Relaxed structures from a DFT study of these cases:
- tricarbonyl(trimethylenemethane)ruthenium adsorbed on a full inhibitor layer of CF3COOH (bound by CF3COOH → C2O2F3* + ½ H2; 6.3 per nm²) on bare Ru(0001)
- the reaction [C2F3O2]* + Ru(tmm)(CO)3 → [C2F3O2]Ru(tmm)(CO)2* + CO (Ru(tmm)(CO)3 = tricarbonyl(trimethylenemethane)ruthenium) at a full inhibitor layer of CF3COOH (bound by CF3COOH → C2O2F3* + ½ H2; 6.3 per nm²) on bare Ru(0001)
- the reaction Ru(tmm)(CO)3 → Ru(tmm)(CO)2* + CO* (Ru(tmm)(CO)3 = tricarbonyl(trimethylenemethane)ruthenium) at a full inhibitor layer of CF3COOH (bound by CF3COOH → C2O2F3* + ½ H2; 6.3 per nm²) on bare Ru(0001)
- the reaction Ru(tmm)(CO)3 → C7H5O3Ru* + H* (by C-H scission; Ru(tmm)(CO)3 = tricarbonyl(trimethylenemethane)ruthenium) at a full inhibitor layer of CF3COOH (bound by CF3COOH → C2O2F3* + ½ H2; 6.3 per nm²) on bare Ru(0001)
- tricarbonyl(trimethylenemethane)ruthenium adsorbed on a full inhibitor layer of CF3COOH (bound by CF3COOH → C2O2F3* + ½ H2; 6.3 per nm²), less one molecule per cell, on bare Ru(0001)
- the reaction Ru(tmm)(CO)3 → C7H5O3Ru* + H* (by C-H scission; Ru(tmm)(CO)3 = tricarbonyl(trimethylenemethane)ruthenium) at a full inhibitor layer of CF3COOH (bound by CF3COOH → C2O2F3* + ½ H2; 6.3 per nm²), less one molecule per cell, on bare Ru(0001)
- the reaction [C2F3O2]* + Ru(tmm)(CO)3 → [C2F3O2]Ru(tmm)(CO)2* + CO (Ru(tmm)(CO)3 = tricarbonyl(trimethylenemethane)ruthenium) at a full inhibitor layer of CF3COOH (bound by CF3COOH → C2O2F3* + ½ H2; 6.3 per nm²), less one molecule per cell, on bare Ru(0001)

They can include metastable forms and reference structures, such as a clean host or a free molecule. Learned potentials proposed many of the starting structures, and made any amorphous part.

A slab (C25F27H6O21Ru101), relaxed in r2SCAN+rVV10 with the first 50 atoms held:
180
Lattice="13.485 0 0 -6.7425 11.6784 0 0 0 30" pbc="T T F"
Ru 0 1.557 6
Ru 2.697 1.557 6
Ru 5.394 1.557 6
Ru 8.091 1.557 6
Ru 10.788 1.557 6
Ru -1.349 3.893 6
Ru 1.348 3.893 6
Ru 4.045 3.893 6
Ru 6.742 3.893 6
Ru 9.439 3.893 6
Ru -2.697 6.229 6
Ru 0 6.229 6
Ru 2.697 6.229 6
Ru 5.394 6.229 6
Ru 8.091 6.229 6
Ru -4.046 8.564 6
Ru -1.349 8.564 6
Ru 1.348 8.564 6
Ru 4.045 8.564 6
Ru 6.742 8.564 6
Ru -5.394 10.9 6
Ru -2.697 10.9 6
Ru 0 10.9 6
Ru 2.697 10.9 6
Ru 5.394 10.9 6
Ru 1.348 0.779 8.126
Ru 4.045 0.779 8.126
Ru 6.742 0.779 8.126
Ru 9.439 0.779 8.126
Ru 12.136 0.779 8.126
Ru 0 3.114 8.126
Ru 2.697 3.114 8.126
Ru 5.394 3.114 8.126
Ru 8.091 3.114 8.126
Ru 10.788 3.114 8.126
Ru -1.349 5.45 8.126
Ru 1.348 5.45 8.126
Ru 4.045 5.45 8.126
Ru 6.742 5.45 8.126
Ru 9.439 5.45 8.126
Ru -2.697 7.786 8.126
Ru 0 7.786 8.126
Ru 2.697 7.786 8.126
Ru 5.394 7.786 8.126
Ru 8.091 7.786 8.126
Ru -4.046 10.121 8.126
Ru -1.349 10.121 8.126
Ru 1.348 10.121 8.126
Ru 4.045 10.121 8.126
Ru 6.742 10.121 8.126
Ru 10.793 1.569 10.239
Ru 2.699 6.214 10.231
Ru 1.349 8.553 10.219
Ru 4.033 8.554 10.231
Ru 6.737 8.564 10.242
Ru 0.006 10.901 10.242
Ru 5.397 10.9 10.23
Ru 0.005 1.563 10.267
Ru 2.694 1.553 10.28
Ru 5.393 1.556 10.263
Ru 8.092 1.564 10.253
Ru -1.339 3.898 10.27
Ru 1.347 3.884 10.272
Ru 4.034 3.892 10.261
Ru 6.75 3.898 10.263
Ru 9.44 3.881 10.252
Ru -2.693 6.236 10.258
Ru 0.001 6.226 10.262
Ru 5.396 6.219 10.26
Ru 8.088 6.226 10.254
Ru -4.044 8.571 10.259
Ru -1.344 8.562 10.265
Ru -5.385 10.902 10.263
Ru -2.692 10.903 10.265
Ru 2.696 10.906 10.252
Ru 2.667 7.803 12.246
Ru 1.298 0.747 12.323
Ru 4.061 0.782 12.317
Ru 6.755 0.761 12.281
Ru 12.11 0.798 12.266
Ru 2.712 3.088 12.324
Ru 5.416 3.133 12.284
Ru 8.089 3.12 12.33
Ru 10.792 3.096 12.27
Ru 9.461 5.437 12.279
Ru -1.377 5.471 12.311
Ru 1.346 5.451 12.294
Ru 4.038 5.474 12.3
Ru 6.756 5.476 12.308
Ru -2.712 7.809 12.303
Ru 0.016 7.807 12.311
Ru 5.345 7.796 12.282
Ru 8.068 7.778 12.274
Ru -4.019 10.114 12.313
Ru -1.308 10.115 12.309
Ru 4.081 10.126 12.286
Ru 6.751 10.107 12.28
Ru 1.391 10.187 12.35
Ru 9.46 0.823 12.408
Ru -0.012 3.125 12.351
H 2.571 9.27 13.347
C 1.489 11.532 13.925
C 3.956 11.508 14.031
H 4.17 10.394 14.189
O 5.572 3.171 14.342
O 1.24 5.316 14.332
O 7.952 7.662 14.349
H 7.307 0.213 14.428
O 0.926 0.528 14.441
O 3.916 0.888 14.406
O 2.799 2.842 14.414
O 9.607 5.325 14.358
O -1.633 5.441 14.426
O 3.982 5.749 14.392
O 6.854 5.698 14.42
O 4.977 7.778 14.375
O -2.791 7.994 14.391
O 0.189 8.073 14.437
O -3.897 9.957 14.412
O -0.914 10.046 14.407
O 6.684 10.179 14.373
H 11.534 0.378 14.488
O 7.82 3.086 14.461
O 0.115 3.367 14.476
C 9.417 0.248 14.607
C 3.26 1.807 14.948
C 6.669 3.108 14.944
C 0.68 4.377 14.95
C -2.764 5.247 14.923
C 7.405 6.699 14.928
C 4.328 6.836 14.898
C -3.299 8.997 14.944
C -0.16 9.175 14.903
C -6.465 11.25 14.919
C 9.451 1.033 15.84
H 10.266 1.75 15.829
H 8.526 1.544 16.043
F 1.861 9.666 16.151
F 11.306 3.47 16.291
F 2.473 7.118 16.296
C 3.805 7.09 16.327
C 0.467 9.559 16.273
C 6.417 11.466 16.337
C 2.893 1.598 16.444
C 10.689 4.673 16.355
F 12.736 1.039 16.487
C 6.453 2.907 16.46
C 0.775 4.609 16.483
C 7.433 6.822 16.463
C -3.11 9.084 16.48
F 5.274 10.669 16.473
F 6.039 1.624 16.624
F 1.607 1.899 16.637
F 0.079 10.76 16.679
F 3.065 0.328 16.794
F 9.454 4.445 16.777
F 0.33 5.837 16.771
F 6.825 7.955 16.845
F 4.213 8.29 16.787
F -2.244 10.053 16.791
F 5.524 3.724 16.917
F 2.06 4.54 16.857
F 8.694 6.872 16.893
F -2.597 7.956 16.973
F 6.837 5.804 17.069
F -4.261 9.363 17.094
F 7.543 3.053 17.214
F 0.088 3.747 17.225
F 4.196 6.165 17.194
F 0.25 8.672 17.222
F 3.594 2.352 17.284
F -2.172 5.415 17.256
F -6.281 11.139 17.339
Ru 3.136 11.324 17.469
C 8.381 0.205 18.387
C 10.768 1.003 18.354
C 3.549 9.931 18.847
O 7.538 0.593 19.048
O 11.229 1.851 18.961
O 3.757 9.238 19.72

A slab (C18F27O18Ru100), relaxed in r2SCAN+rVV10 with the first 50 atoms held:
163
Lattice="13.485 0 0 -6.7425 11.6784 0 0 0 25" pbc="T T F"
Ru 0 1.557 6
Ru 2.697 1.557 6
Ru 5.394 1.557 6
Ru 8.091 1.557 6
Ru 10.788 1.557 6
Ru -1.349 3.893 6
Ru 1.348 3.893 6
Ru 4.045 3.893 6
Ru 6.742 3.893 6
Ru 9.439 3.893 6
Ru -2.697 6.229 6
Ru 0 6.229 6
Ru 2.697 6.229 6
Ru 5.394 6.229 6
Ru 8.091 6.229 6
Ru -4.046 8.564 6
Ru -1.349 8.564 6
Ru 1.348 8.564 6
Ru 4.045 8.564 6
Ru 6.742 8.564 6
Ru -5.394 10.9 6
Ru -2.697 10.9 6
Ru 0 10.9 6
Ru 2.697 10.9 6
Ru 5.394 10.9 6
Ru 1.348 0.779 8.126
Ru 4.045 0.779 8.126
Ru 6.742 0.779 8.126
Ru 9.439 0.779 8.126
Ru 12.136 0.779 8.126
Ru 0 3.114 8.126
Ru 2.697 3.114 8.126
Ru 5.394 3.114 8.126
Ru 8.091 3.114 8.126
Ru 10.788 3.114 8.126
Ru -1.349 5.45 8.126
Ru 1.348 5.45 8.126
Ru 4.045 5.45 8.126
Ru 6.742 5.45 8.126
Ru 9.439 5.45 8.126
Ru -2.697 7.786 8.126
Ru 0 7.786 8.126
Ru 2.697 7.786 8.126
Ru 5.394 7.786 8.126
Ru 8.091 7.786 8.126
Ru -4.046 10.121 8.126
Ru -1.349 10.121 8.126
Ru 1.348 10.121 8.126
Ru 4.045 10.121 8.126
Ru 6.742 10.121 8.126
Ru 8.094 1.557 10.247
Ru 10.787 1.557 10.248
Ru 9.446 3.888 10.241
Ru 2.7 6.224 10.243
Ru 1.34 8.559 10.244
Ru 4.041 8.569 10.246
Ru 6.731 8.562 10.248
Ru 0.001 10.901 10.239
Ru 5.392 10.902 10.241
Ru 0.004 1.558 10.256
Ru 2.692 1.553 10.274
Ru 5.389 1.56 10.252
Ru -1.338 3.892 10.268
Ru 1.35 3.888 10.268
Ru 4.043 3.886 10.266
Ru 6.744 3.896 10.263
Ru -2.691 6.234 10.256
Ru 0 6.221 10.265
Ru 5.392 6.219 10.267
Ru 8.081 6.225 10.254
Ru -4.046 8.57 10.261
Ru -1.348 8.559 10.262
Ru -5.388 10.9 10.267
Ru -2.697 10.901 10.263
Ru 2.707 10.904 10.258
Ru 1.298 0.746 12.328
Ru 4.05 0.779 12.314
Ru 6.777 0.752 12.261
Ru 9.443 0.758 12.29
Ru 12.081 0.795 12.27
Ru 0.002 3.113 12.344
Ru 2.723 3.084 12.32
Ru 5.446 3.111 12.322
Ru 8.115 3.094 12.289
Ru 10.798 3.065 12.27
Ru -1.391 5.448 12.324
Ru 1.345 5.443 12.299
Ru 9.452 5.441 12.265
Ru 4.038 5.458 12.304
Ru 6.753 5.47 12.322
Ru -2.707 7.806 12.302
Ru 0.011 7.797 12.305
Ru 2.675 7.831 12.26
Ru 5.332 7.795 12.299
Ru 8.063 7.779 12.274
Ru -4.019 10.107 12.322
Ru -1.283 10.128 12.289
Ru 6.723 10.122 12.28
Ru 1.401 10.157 12.257
Ru 4.023 10.152 12.287
O 1.215 5.314 14.331
O 9.535 5.326 14.314
O 7.952 7.677 14.323
O -0.674 10.176 14.32
O 6.613 10.263 14.334
O 0.966 0.548 14.419
O 3.916 0.886 14.385
O 2.867 2.877 14.379
O 8.009 2.906 14.355
O 5.761 3.001 14.412
O 0.139 3.337 14.433
O -1.716 5.285 14.442
O 4.001 5.674 14.371
O 6.861 5.71 14.43
O 4.88 7.751 14.374
O -2.725 7.998 14.373
O 0.225 8.108 14.377
O -3.848 9.948 14.416
C 0.006 9.252 14.844
C 3.348 1.858 14.933
C 6.893 2.824 14.923
C 0.65 4.366 14.932
C -2.866 5.124 14.909
C 7.41 6.72 14.925
C 4.311 6.761 14.909
C -3.218 9.003 14.943
C -6.463 11.298 14.914
F 2.097 9.608 15.804
C 0.784 9.596 16.136
F 10.954 3.206 16.18
C 10.46 4.449 16.297
F 2.506 7.031 16.348
C 6.917 2.357 16.399
C 3.839 6.914 16.374
C 6.532 11.465 16.377
F 12.794 1.021 16.54
F 6.02 1.376 16.543
C 3.167 1.821 16.468
C 0.609 4.588 16.465
C 7.466 6.891 16.458
C -2.947 9.105 16.467
F 9.177 4.342 16.634
F 5.556 10.598 16.638
F 0.487 10.797 16.602
F 8.111 1.873 16.726
F 0.088 5.794 16.716
F -2.043 10.068 16.689
F 1.874 1.991 16.755
F 6.974 8.084 16.793
F 8.746 6.855 16.854
F -2.437 7.968 16.938
F 3.55 0.663 16.986
F 3.856 2.811 17.04
F 1.847 4.568 16.959
F 4.339 8 16.95
F -0.111 3.668 17.091
F 4.16 5.846 17.095
F 6.795 5.948 17.097
F 0.582 8.693 17.084
F -4.051 9.415 17.135
F 6.604 3.346 17.231
F -5.964 11.263 17.245
F -2.391 5.095 17.263

A slab (C18F27O18Ru100), relaxed in r2SCAN+rVV10 with the first 50 atoms held:
163
Lattice="13.485 0 0 -6.7425 11.6784 0 0 0 25" pbc="T T F"
Ru 0 1.557 6
Ru 2.697 1.557 6
Ru 5.394 1.557 6
Ru 8.091 1.557 6
Ru 10.788 1.557 6
Ru -1.349 3.893 6
Ru 1.348 3.893 6
Ru 4.045 3.893 6
Ru 6.742 3.893 6
Ru 9.439 3.893 6
Ru -2.697 6.229 6
Ru 0 6.229 6
Ru 2.697 6.229 6
Ru 5.394 6.229 6
Ru 8.091 6.229 6
Ru -4.046 8.564 6
Ru -1.349 8.564 6
Ru 1.348 8.564 6
Ru 4.045 8.564 6
Ru 6.742 8.564 6
Ru -5.394 10.9 6
Ru -2.697 10.9 6
Ru 0 10.9 6
Ru 2.697 10.9 6
Ru 5.394 10.9 6
Ru 1.348 0.779 8.126
Ru 4.045 0.779 8.126
Ru 6.742 0.779 8.126
Ru 9.439 0.779 8.126
Ru 12.136 0.779 8.126
Ru 0 3.114 8.126
Ru 2.697 3.114 8.126
Ru 5.394 3.114 8.126
Ru 8.091 3.114 8.126
Ru 10.788 3.114 8.126
Ru -1.349 5.45 8.126
Ru 1.348 5.45 8.126
Ru 4.045 5.45 8.126
Ru 6.742 5.45 8.126
Ru 9.439 5.45 8.126
Ru -2.697 7.786 8.126
Ru 0 7.786 8.126
Ru 2.697 7.786 8.126
Ru 5.394 7.786 8.126
Ru 8.091 7.786 8.126
Ru -4.046 10.121 8.126
Ru -1.349 10.121 8.126
Ru 1.348 10.121 8.126
Ru 4.045 10.121 8.126
Ru 6.742 10.121 8.126
Ru 10.785 1.556 10.241
Ru 6.745 3.893 10.244
Ru 5.385 6.216 10.233
Ru 8.089 6.224 10.234
Ru 6.744 8.568 10.248
Ru -5.397 10.912 10.246
Ru -2.697 10.901 10.246
Ru 5.389 10.897 10.25
Ru 0.002 1.559 10.262
Ru 2.694 1.552 10.273
Ru 5.399 1.552 10.268
Ru 8.086 1.554 10.27
Ru -1.348 3.898 10.26
Ru 1.358 3.889 10.273
Ru 4.041 3.889 10.27
Ru 9.442 3.895 10.253
Ru -2.693 6.244 10.265
Ru 0.001 6.222 10.263
Ru 2.698 6.228 10.267
Ru -4.048 8.566 10.269
Ru -1.349 8.56 10.26
Ru 1.351 8.564 10.264
Ru 4.041 8.569 10.264
Ru 0.008 10.913 10.268
Ru 2.694 10.902 10.251
Ru 1.3 0.757 12.333
Ru 4.055 0.767 12.297
Ru 9.437 0.782 12.289
Ru 12.13 0.776 12.282
Ru 0.003 3.13 12.305
Ru 2.734 3.076 12.337
Ru 5.426 3.136 12.28
Ru 8.104 3.142 12.28
Ru 10.789 3.095 12.261
Ru 1.339 5.424 12.312
Ru -1.39 5.459 12.32
Ru 4.046 5.464 12.315
Ru 6.747 5.484 12.259
Ru 9.455 5.46 12.283
Ru -2.712 7.837 12.331
Ru 0.004 7.785 12.292
Ru 2.722 7.779 12.307
Ru 5.405 7.812 12.262
Ru 8.069 7.778 12.268
Ru -4.06 10.122 12.29
Ru -1.348 10.139 12.262
Ru 1.341 10.084 12.326
Ru 4.074 10.108 12.284
Ru 6.722 10.084 12.263
Ru 6.771 0.788 12.35
O 6.848 6.17 14.176
O 12.21 0.722 14.33
O 9.332 0.81 14.333
O 0.012 7.903 14.346
O -4.095 9.993 14.348
O 0.97 0.549 14.437
O 4.067 0.857 14.35
O 2.978 2.821 14.45
O 0.124 3.269 14.377
O 1.245 5.222 14.384
O -1.657 5.401 14.423
O 9.584 5.446 14.355
O 4.055 5.711 14.406
O 2.923 7.656 14.377
O 1.125 9.86 14.429
O 7.081 0.849 14.47
O -2.907 8.086 14.457
F 7.908 3.494 14.7
F 5.731 3.557 14.708
C -0.186 0.511 14.922
C 0.711 4.228 14.931
C -2.796 5.325 14.938
C 3.527 6.71 14.944
C 0.485 8.903 14.932
C 8.237 0.802 14.953
C 3.582 1.842 14.955
C -3.568 9.03 14.955
C 6.834 4.055 15.363
C 6.883 5.618 15.354
F 5.818 10.446 16.26
C 13.08 0.007 16.367
C 10.619 4.907 16.429
O 6.936 6.187 16.407
C 0.087 9.025 16.418
C 8.455 0.799 16.485
C 3.795 1.824 16.493
F 11.215 3.707 16.532
C 0.822 4.192 16.469
C 3.664 6.885 16.473
C -3.885 9.032 16.468
F -0.936 9.91 16.46
F 6.827 3.571 16.569
F 8.291 8.785 16.605
F 4.399 7.976 16.712
F 4.647 0.864 16.831
F 2.103 4.295 16.825
F 9.357 4.782 16.83
F 2.597 11.538 16.811
F 8.971 1.983 16.851
F 4.286 2.989 16.917
F -0.339 7.872 16.908
F 12.204 0.774 17.009
F 0.33 3.06 16.965
F 0.171 5.222 17.003
F 2.452 7.071 17.011
F -3.621 10.224 16.999
F 2.635 1.604 17.111
F 4.236 5.842 17.051
F -3.204 8.105 17.123
F -6.031 11.611 17.068
F 7.327 0.602 17.153
F -2.255 5.761 17.231
F 1.071 9.485 17.176

A slab (C25F27H6O21Ru101), relaxed in r2SCAN+rVV10 with the first 50 atoms held:
180
Lattice="13.485 0 0 -6.7425 11.6784 0 0 0 30" pbc="T T F"
Ru 0 1.557 6
Ru 2.697 1.557 6
Ru 5.394 1.557 6
Ru 8.091 1.557 6
Ru 10.788 1.557 6
Ru -1.349 3.893 6
Ru 1.348 3.893 6
Ru 4.045 3.893 6
Ru 6.742 3.893 6
Ru 9.439 3.893 6
Ru -2.697 6.229 6
Ru 0 6.229 6
Ru 2.697 6.229 6
Ru 5.394 6.229 6
Ru 8.091 6.229 6
Ru -4.046 8.564 6
Ru -1.349 8.564 6
Ru 1.348 8.564 6
Ru 4.045 8.564 6
Ru 6.742 8.564 6
Ru -5.394 10.9 6
Ru -2.697 10.9 6
Ru 0 10.9 6
Ru 2.697 10.9 6
Ru 5.394 10.9 6
Ru 1.348 0.779 8.126
Ru 4.045 0.779 8.126
Ru 6.742 0.779 8.126
Ru 9.439 0.779 8.126
Ru 12.136 0.779 8.126
Ru 0 3.114 8.126
Ru 2.697 3.114 8.126
Ru 5.394 3.114 8.126
Ru 8.091 3.114 8.126
Ru 10.788 3.114 8.126
Ru -1.349 5.45 8.126
Ru 1.348 5.45 8.126
Ru 4.045 5.45 8.126
Ru 6.742 5.45 8.126
Ru 9.439 5.45 8.126
Ru -2.697 7.786 8.126
Ru 0 7.786 8.126
Ru 2.697 7.786 8.126
Ru 5.394 7.786 8.126
Ru 8.091 7.786 8.126
Ru -4.046 10.121 8.126
Ru -1.349 10.121 8.126
Ru 1.348 10.121 8.126
Ru 4.045 10.121 8.126
Ru 6.742 10.121 8.126
Ru 10.789 1.558 10.242
Ru 9.44 3.891 10.249
Ru 8.081 6.224 10.247
Ru 4.045 8.57 10.249
Ru 6.743 8.56 10.243
Ru -2.695 10.903 10.245
Ru 5.389 10.899 10.244
Ru 0.005 1.553 10.255
Ru 2.69 1.554 10.275
Ru 5.403 1.554 10.269
Ru 8.087 1.556 10.272
Ru -1.348 3.896 10.257
Ru 1.355 3.886 10.271
Ru 4.043 3.888 10.272
Ru 6.747 3.905 10.261
Ru -2.695 6.24 10.261
Ru 0 6.22 10.263
Ru 2.696 6.221 10.264
Ru 5.389 6.214 10.253
Ru -4.048 8.564 10.26
Ru -1.346 8.559 10.256
Ru 1.349 8.563 10.258
Ru -5.396 10.905 10.259
Ru 0.011 10.915 10.268
Ru 2.694 10.901 10.257
Ru 1.3 0.75 12.333
Ru 4.06 0.772 12.291
Ru 9.448 0.781 12.297
Ru 12.103 0.793 12.258
Ru -0.013 3.112 12.312
Ru 2.726 3.074 12.338
Ru 5.426 3.13 12.284
Ru 8.11 3.138 12.284
Ru 10.798 3.08 12.262
Ru 1.333 5.416 12.314
Ru -1.395 5.454 12.313
Ru 4.038 5.458 12.313
Ru 6.743 5.488 12.326
Ru 9.445 5.462 12.274
Ru -2.705 7.832 12.318
Ru 0.005 7.785 12.291
Ru 2.721 7.777 12.287
Ru 5.401 7.802 12.257
Ru 8.077 7.783 12.261
Ru -4.035 10.122 12.282
Ru -1.345 10.14 12.257
Ru 1.346 10.081 12.319
Ru 4.058 10.127 12.276
Ru 6.725 10.112 12.286
Ru 6.773 0.785 12.356
O 9.355 0.775 14.346
O 4.053 0.853 14.344
O 9.562 5.457 14.327
O 2.895 7.656 14.346
O -4.006 10.016 14.347
O 0.915 0.565 14.44
O 0.082 3.256 14.381
O 1.211 5.206 14.39
O -1.676 5.399 14.409
O 3.993 5.688 14.398
O 6.767 6.038 14.37
O 0.014 7.92 14.351
O -2.874 8.075 14.445
O 1.155 9.862 14.415
O 6.606 10.251 14.351
O 7.104 0.835 14.489
O 2.936 2.803 14.452
F 5.698 3.416 14.719
F 7.881 3.459 14.745
C 0.655 4.22 14.935
C -2.82 5.355 14.915
C 3.461 6.693 14.918
C 0.499 8.92 14.926
C -3.541 9.016 14.94
C -6.535 11.323 14.915
C 8.26 0.781 14.968
C 3.532 1.818 14.951
C 6.775 3.899 15.425
C 6.732 5.445 15.505
F 12.037 0.827 16.024
C 6.244 11.578 16.271
C 10.562 5.058 16.422
C 3.544 6.853 16.44
F 8.648 7.841 16.446
C -3.977 8.875 16.414
C 0.107 9.083 16.408
F -0.859 10.029 16.431
C 8.494 0.808 16.499
C 3.683 1.76 16.492
C 0.713 4.209 16.478
F 6.769 3.319 16.593
O 6.653 5.964 16.609
F 11.194 3.913 16.689
F 4.318 7.908 16.723
F 5.646 10.476 16.714
F 4.489 0.764 16.848
F 9.045 1.989 16.825
F 9.282 4.913 16.768
F -4.617 9.968 16.831
F 2.621 11.538 16.842
F 1.988 4.284 16.875
F -0.379 7.962 16.914
F 4.196 2.903 16.956
F 0.181 3.107 16.985
F 0.076 5.273 16.97
F 4.051 5.771 17.014
F 2.329 7.078 16.952
F 2.496 1.57 17.063
F 0.304 0.358 17.216
F 7.372 0.653 17.189
F -2.402 6.034 17.155
F -2.974 8.626 17.237
F 1.112 9.5 17.164
H 4.21 4.436 18.902
Ru 6.779 5.766 18.98
C 8.065 4.394 19.106
H 4.129 6.979 19.098
C 7.966 7.226 19.13
O 8.803 3.559 19.384
O 8.631 8.118 19.419
C 5.027 4.458 19.608
C 4.952 6.894 19.792
H 5.332 3.504 20.019
C -1.729 6.931 20.001
O -2.454 6.093 20.204
H 5.228 7.796 20.323
C 5.253 5.634 20.376
C 6.502 5.629 21.097
H 6.847 4.695 21.524
H 6.789 6.521 21.64

A slab (C24F27H6O20Ru101), relaxed in r2SCAN+rVV10 with the first 50 atoms held:
178
Lattice="13.485 0 0 -6.7425 11.6784 0 0 0 30" pbc="T T F"
Ru 0 1.557 6
Ru 2.697 1.557 6
Ru 5.394 1.557 6
Ru 8.091 1.557 6
Ru 10.788 1.557 6
Ru -1.349 3.893 6
Ru 1.348 3.893 6
Ru 4.045 3.893 6
Ru 6.742 3.893 6
Ru 9.439 3.893 6
Ru -2.697 6.229 6
Ru 0 6.229 6
Ru 2.697 6.229 6
Ru 5.394 6.229 6
Ru 8.091 6.229 6
Ru -4.046 8.564 6
Ru -1.349 8.564 6
Ru 1.348 8.564 6
Ru 4.045 8.564 6
Ru 6.742 8.564 6
Ru -5.394 10.9 6
Ru -2.697 10.9 6
Ru 0 10.9 6
Ru 2.697 10.9 6
Ru 5.394 10.9 6
Ru 1.348 0.779 8.126
Ru 4.045 0.779 8.126
Ru 6.742 0.779 8.126
Ru 9.439 0.779 8.126
Ru 12.136 0.779 8.126
Ru 0 3.114 8.126
Ru 2.697 3.114 8.126
Ru 5.394 3.114 8.126
Ru 8.091 3.114 8.126
Ru 10.788 3.114 8.126
Ru -1.349 5.45 8.126
Ru 1.348 5.45 8.126
Ru 4.045 5.45 8.126
Ru 6.742 5.45 8.126
Ru 9.439 5.45 8.126
Ru -2.697 7.786 8.126
Ru 0 7.786 8.126
Ru 2.697 7.786 8.126
Ru 5.394 7.786 8.126
Ru 8.091 7.786 8.126
Ru -4.046 10.121 8.126
Ru -1.349 10.121 8.126
Ru 1.348 10.121 8.126
Ru 4.045 10.121 8.126
Ru 6.742 10.121 8.126
Ru 10.789 1.559 10.243
Ru 5.388 6.215 10.25
Ru 8.086 6.223 10.246
Ru 6.743 8.559 10.242
Ru -2.695 10.903 10.244
Ru 5.387 10.899 10.243
Ru 0.004 1.554 10.255
Ru 2.69 1.555 10.273
Ru 5.403 1.553 10.268
Ru 8.087 1.555 10.272
Ru -1.348 3.896 10.26
Ru 1.355 3.887 10.27
Ru 4.043 3.889 10.27
Ru 6.748 3.903 10.257
Ru 9.441 3.893 10.251
Ru -2.695 6.24 10.265
Ru 0 6.219 10.262
Ru 2.697 6.223 10.264
Ru -4.049 8.564 10.262
Ru -1.348 8.559 10.257
Ru 1.349 8.563 10.26
Ru 4.043 8.57 10.251
Ru -5.397 10.906 10.256
Ru 0.011 10.915 10.269
Ru 2.693 10.9 10.259
Ru 1.3 0.753 12.33
Ru 4.059 0.771 12.29
Ru 9.447 0.78 12.298
Ru 12.102 0.794 12.257
Ru -0.01 3.112 12.315
Ru 2.73 3.076 12.335
Ru 5.428 3.132 12.28
Ru 8.111 3.137 12.283
Ru 10.799 3.079 12.264
Ru 1.336 5.418 12.31
Ru -1.392 5.454 12.316
Ru 4.043 5.461 12.316
Ru 6.749 5.487 12.309
Ru 9.45 5.462 12.288
Ru -2.712 7.832 12.324
Ru 0.002 7.782 12.288
Ru 2.72 7.776 12.294
Ru 5.399 7.803 12.255
Ru 8.076 7.78 12.263
Ru -4.04 10.123 12.277
Ru -1.347 10.14 12.258
Ru 1.341 10.079 12.326
Ru 4.055 10.127 12.278
Ru 6.722 10.117 12.284
Ru 6.773 0.786 12.355
O 4.066 0.857 14.345
O 6.832 6.078 14.325
O -0.001 7.897 14.345
O -4.013 10.034 14.335
O 6.591 10.272 14.344
O 0.932 0.569 14.433
O 9.353 0.763 14.35
O 2.968 2.818 14.445
O 0.117 3.257 14.386
O 1.235 5.213 14.379
O -1.656 5.391 14.415
O 9.583 5.422 14.363
O 4.031 5.706 14.405
O 2.893 7.651 14.359
O 1.12 9.849 14.432
O 7.102 0.826 14.489
O -2.911 8.076 14.453
F 7.91 3.43 14.724
F 5.731 3.504 14.715
C 3.572 1.839 14.947
C 0.7 4.22 14.931
C -2.792 5.296 14.933
C 3.496 6.708 14.929
C 0.471 8.897 14.932
C -3.53 9.049 14.942
C -6.518 11.33 14.913
C 8.257 0.761 14.969
C 6.833 3.944 15.4
C 6.898 5.493 15.462
F 12.201 0.892 16.183
C 6.339 11.56 16.311
C 10.638 4.858 16.415
C 3.64 6.906 16.448
C 0.061 9.024 16.413
C -3.86 9.059 16.446
F -0.962 9.914 16.442
C 8.485 0.748 16.5
C 3.78 1.821 16.481
F 11.31 3.704 16.53
C 0.811 4.208 16.471
F 6.807 3.384 16.579
O 7 6.03 16.554
F 8.331 8.704 16.573
F 4.401 7.989 16.657
F 5.68 10.483 16.721
F 4.668 0.896 16.825
F 2.093 4.349 16.823
F 9.38 4.637 16.798
F 2.615 11.475 16.822
F 9.026 1.924 16.865
F 4.231 3.007 16.902
F -0.37 7.875 16.905
F 0.352 3.08 16.994
F 0.142 5.238 16.987
F 4.212 5.863 17.034
F 2.446 7.118 17.006
F -3.719 10.28 16.958
F 2.631 1.566 17.101
F -3.115 8.207 17.126
F 0.494 0.21 17.23
F 7.36 0.574 17.182
F -2.318 5.756 17.232
F 1.035 9.487 17.181
H 5.167 4.031 18.692
H 7.546 3.218 18.766
Ru 7.15 6.087 18.868
C 6.304 7.78 18.96
C 8.878 6.772 19.188
O 5.818 8.791 19.202
C 7.732 3.98 19.51
C 5.422 4.741 19.466
O -3.608 7.119 19.637
H 4.602 5.277 19.925
H 8.693 3.938 20.006
C 6.635 4.575 20.188
C 6.988 5.731 20.974
H 6.194 6.295 21.449
H 7.934 5.731 21.501
